Relaxed surfaces of ScAlTiO5 (Amm2)

Miller indices refer to the conventional cell with roughly a = 9.9 Å, b = 3.7 Å, c = 9.7 Å. A slab's termination, or an adsorbate's site, needn't be the most stable one. Unless it was free, the lattice is the bulk crystal's, which may come from another functional.

A (010) slab (12 Al, 60 O, 12 Sc and 12 Ti atoms), relaxed in r2SCAN:
96
Lattice="9.7395 0 0 0 10.057 0 0 0 24.1231" pbc="T T F"
O 9.299 1.434 7.251
O 9.299 8.622 7.251
O 2.057 0 7.386
Sc 7.885 0 7.378
O 6.899 2.027 7.417
O 0.443 3.634 7.35
O 0.443 6.423 7.35
O 6.899 8.03 7.417
Sc 1.91 5.028 7.48
O 7.823 5.028 7.482
Ti 1.373 1.882 7.591
O 2.872 3.1 7.571
Al 8.454 3.204 7.631
Al 8.454 6.853 7.631
O 2.872 6.957 7.571
Ti 1.373 8.175 7.591
Ti 6.184 2 9.125
Ti 6.184 8.057 9.125
O 6.995 0 9.174
O 4.375 1.462 9.219
O 5.348 3.683 9.228
O 5.348 6.374 9.228
O 4.375 8.595 9.219
Sc 2.988 0 9.305
Al 3.62 3.218 9.285
O 2.828 5.028 9.284
Sc 6.874 5.028 9.265
Al 3.62 6.839 9.285
O 1.572 1.7 9.355
O 7.989 3.152 9.386
O 7.989 6.905 9.386
O 1.572 8.357 9.355
Sc 7.799 0 11.088
O 6.695 1.913 11.08
O 2.997 3.124 11.061
Sc 1.88 5.028 11.12
O 2.997 6.933 11.061
O 6.695 8.144 11.08
O 2.107 0 11.203
Ti 1.217 1.948 11.247
Al 8.377 3.153 11.218
O 0.394 3.648 11.204
O 7.648 5.028 11.2
O 0.394 6.409 11.204
Al 8.377 6.904 11.218
Ti 1.217 8.109 11.247
O 9.222 1.412 11.278
O 9.222 8.645 11.278
O 4.352 1.412 12.845
O 4.352 8.645 12.845
O 6.977 0 12.92
Ti 6.087 1.948 12.876
Al 3.508 3.153 12.905
O 5.264 3.648 12.919
O 2.778 5.028 12.923
O 5.264 6.409 12.919
Al 3.508 6.904 12.905
Ti 6.087 8.109 12.876
Sc 2.929 0 13.035
O 1.825 1.913 13.043
Sc 6.75 5.028 13.003
O 1.825 8.144 13.043
O 7.867 3.124 13.062
O 7.867 6.933 13.062
O 3.12 3.152 14.737
O 3.12 6.905 14.737
Sc 7.858 0 14.818
O 6.442 1.7 14.768
Al 8.489 3.218 14.838
O 7.698 5.028 14.84
Al 8.489 6.839 14.838
O 6.442 8.357 14.768
O 2.125 0 14.949
O 9.244 1.462 14.904
O 0.479 3.683 14.895
Sc 2.004 5.028 14.858
O 0.479 6.374 14.895
O 9.244 8.595 14.904
Ti 1.314 2 14.999
Ti 1.314 8.057 14.999
Ti 6.243 1.882 16.532
Al 3.584 3.204 16.492
Al 3.584 6.853 16.492
Ti 6.243 8.175 16.532
O 7.742 3.1 16.552
O 2.953 5.028 16.641
Sc 6.78 5.028 16.643
O 7.742 6.957 16.552
Sc 3.015 0 16.745
O 6.926 0 16.737
O 2.029 2.027 16.706
O 2.029 8.03 16.706
O 5.313 3.634 16.773
O 5.313 6.423 16.773
O 4.429 1.434 16.873
O 4.429 8.622 16.873

A (011) slab (6 Al, 30 O, 6 Sc and 6 Ti atoms), relaxed in r2SCAN with the first 16 atoms held:
48
Lattice="5.2074 0 0 0 10.057 0 0 0 23.9535" pbc="T T F"
O 4.942 3.154 10.9
O 4.942 6.903 10.9
O 0.646 0 11.245
Sc 0.778 5.028 11.295
Ti 1.404 1.992 11.532
Ti 1.404 8.065 11.532
O 2.195 3.662 11.832
O 2.195 6.395 11.832
O 3.037 1.425 12.151
O 3.037 8.632 12.151
Al 3.838 3.162 12.454
Al 3.838 6.895 12.454
Sc 4.373 0 12.657
O 4.526 5.028 12.715
O 0.212 1.929 13.053
O 0.212 8.128 13.053
O 1.165 3.11 7.523
O 1.165 6.947 7.523
O 2.044 0 7.763
Sc 2.058 5.028 7.826
Ti 2.568 1.925 8.13
Ti 2.568 8.132 8.13
O 3.507 3.659 8.225
O 3.507 6.398 8.225
O 4.349 1.464 8.667
O 4.349 8.593 8.667
Al 5.082 3.183 8.955
Al 5.082 6.874 8.955
Sc 0.428 0 9.169
O 0.614 5.028 9.23
O 1.594 1.835 9.641
O 1.594 8.222 9.641
O 3.599 3.165 14.267
O 3.599 6.892 14.267
O 4.412 0 14.73
Sc 4.639 5.028 14.79
Ti 5.163 1.979 15.086
Ti 5.163 8.078 15.086
O 0.824 3.645 15.331
O 0.824 6.412 15.331
O 1.587 1.4 15.717
Al 2.538 3.215 15.711
Al 2.538 6.842 15.711
O 1.587 8.657 15.717
Sc 2.987 0 16.129
O 3.073 5.028 16.092
O 3.877 2 16.454
O 3.877 8.057 16.454

A (100) slab (8 Al, 40 O, 8 Sc and 8 Ti atoms), relaxed in r2SCAN:
64
Lattice="3.6892 0 0 0 9.7395 0 0 0 35.0139" pbc="T T F"
O 1.845 2.382 7.504
Sc 0 1.647 7.599
O 0 9.522 8.01
O 1.845 5.043 8.675
Ti 1.845 3.442 9.337
O 1.845 7.74 9.283
O 0 2.654 9.4
Ti 0 8.328 9.362
Al 1.845 6.091 10.218
O 0 6.595 10.508
O 1.845 1.74 10.806
Al 0 1.427 10.925
O 0 9.374 10.861
O 1.845 4.43 10.999
Sc 0 7.852 12.427
Sc 1.845 3.12 12.527
O 0 2.234 12.576
O 1.845 7.109 12.586
O 0 9.445 13.78
O 1.845 4.601 13.863
Al 1.845 6.366 14.348
Al 0 1.463 14.386
O 1.845 1.954 14.388
O 0 6.82 14.375
Ti 0 8.599 15.465
O 0 3.171 15.595
Ti 1.845 3.745 15.551
O 1.845 8.044 15.581
O 0 0.603 16.068
O 1.845 5.49 16.097
Sc 0 2.047 17.506
O 1.845 2.928 17.509
Sc 1.845 6.917 17.508
O 0 7.798 17.505
O 0 0.62 18.917
O 1.845 5.473 18.946
O 0 3.174 19.433
O 1.845 8.041 19.419
Ti 1.845 3.73 19.548
Ti 0 8.615 19.463
O 1.845 1.95 20.639
Al 1.845 6.333 20.628
O 0 6.823 20.626
Al 0 1.496 20.666
O 1.845 4.576 21.234
O 0 9.471 21.151
O 0 2.239 22.428
O 1.845 7.103 22.438
Sc 0 7.99 22.487
Sc 1.845 2.982 22.587
O 0 9.299 24.015
Al 1.845 6.297 24.089
O 1.845 4.504 24.153
O 0 6.609 24.208
O 1.845 1.725 24.506
Al 0 1.221 24.796
O 1.845 7.523 25.614
O 0 2.87 25.731
Ti 1.845 3.459 25.652
Ti 0 8.312 25.677
O 0 0.173 26.339
O 1.845 4.653 27.004
Sc 1.845 6.517 27.415
O 0 7.252 27.51

A (302) slab (8 Al, 40 O, 8 Sc and 8 Ti atoms), relaxed in r2SCAN with the first 27 atoms held:
64
Lattice="3.6892 0 0 1.8446 17.7362 0 0 0 25.5371" pbc="T T F"
O 3.689 13.617 10.722
O 3.689 5.903 10.833
Sc 3.689 11.594 10.988
Ti 1.845 6.413 11.107
O 3.689 17.441 11.249
Al 3.689 15.348 11.306
Ti 3.689 0.143 11.628
Al 1.845 9.22 11.62
O 1.845 15.749 11.572
Sc 3.689 3.887 11.787
O 3.689 9.612 11.9
O 3.689 1.902 12.15
O 1.845 4.616 12.289
O 1.845 7.529 12.564
O 3.689 12.068 12.973
O 3.689 14.895 13.26
O 1.845 17.628 13.483
O 1.845 9.914 13.595
Sc 1.845 15.605 13.749
Ti 3.689 10.424 13.869
O 3.689 3.716 14.01
Al 3.689 1.623 14.067
O 1.845 2.024 14.334
Ti 1.845 4.154 14.389
Al 3.689 13.231 14.381
Sc 1.845 7.898 14.548
O 1.845 13.623 14.661
O 3.689 4.123 7.499
O 1.845 9.817 7.794
O 3.689 7.083 7.951
O 1.845 1.77 8.06
Sc 1.845 7.932 8.19
Ti 3.689 2.598 8.314
O 1.845 13.341 8.381
Al 1.845 11.283 8.648
Al 3.689 5.46 8.772
O 3.689 11.745 8.859
Ti 3.689 13.782 8.893
Sc 3.689 17.701 9.123
O 1.845 5.619 9.202
O 3.689 15.615 9.176
O 3.689 0.483 9.6
O 3.689 3.382 9.889
O 1.845 8.097 10.231
O 1.845 10.906 10.539
O 1.845 5.922 14.909
O 3.689 8.579 15.11
O 3.689 11.447 15.346
O 1.845 16.072 15.683
O 3.689 1.242 15.954
O 1.845 3.93 16.35
Sc 1.845 1.811 16.444
O 3.689 13.862 16.38
Al 1.845 5.738 16.745
O 1.845 7.706 16.807
Ti 1.845 14.402 16.767
Ti 3.689 8.213 17.022
Al 1.845 17.141 17.088
O 3.689 6.082 17.241
Sc 3.689 11.881 17.316
O 1.845 0.047 17.4
O 1.845 12.541 17.718
O 3.689 9.743 17.784
O 1.845 15.603 18.054
